Relaxed structures from a DFT study of a free-standing 1.85 nm thick (0001) film of WC (P-6m2); 13 atomic layers, both faces W-terminated

They can include metastable forms, forms that only their symmetry keeps from distorting, and reference structures, such as a clean host or a free molecule. Many lattices were held, and may come from another functional.

A film (6 C and 7 W atoms), relaxed in PBEsol:
13
Lattice="2.9164 0 0 1.4582 2.5256 0 0 0 32" pbc="T T F"
W 0 0 7.566
C 1.458 0.842 8.913
W 0 0 10.35
C 1.458 0.842 11.755
W 0 0 13.178
C 1.458 0.842 14.585
W 0 0 16
C 1.458 0.842 17.415
W 0 0 18.822
C 1.458 0.842 20.245
W 0 0 21.65
C 1.458 0.842 23.087
W 0 0 24.434

A film (6 C and 7 W atoms), relaxed in r2SCAN:
13
Lattice="2.9164 0 0 1.4582 2.5257 0 0 0 32" pbc="T T F"
W 0 0 7.519
C 1.458 0.842 8.875
W 0 0 10.32
C 1.458 0.842 11.731
W 0 0 13.163
C 1.458 0.842 14.577
W 0 0 16
C 1.458 0.842 17.423
W 0 0 18.837
C 1.458 0.842 20.269
W 0 0 21.68
C 1.458 0.842 23.125
W 0 0 24.481
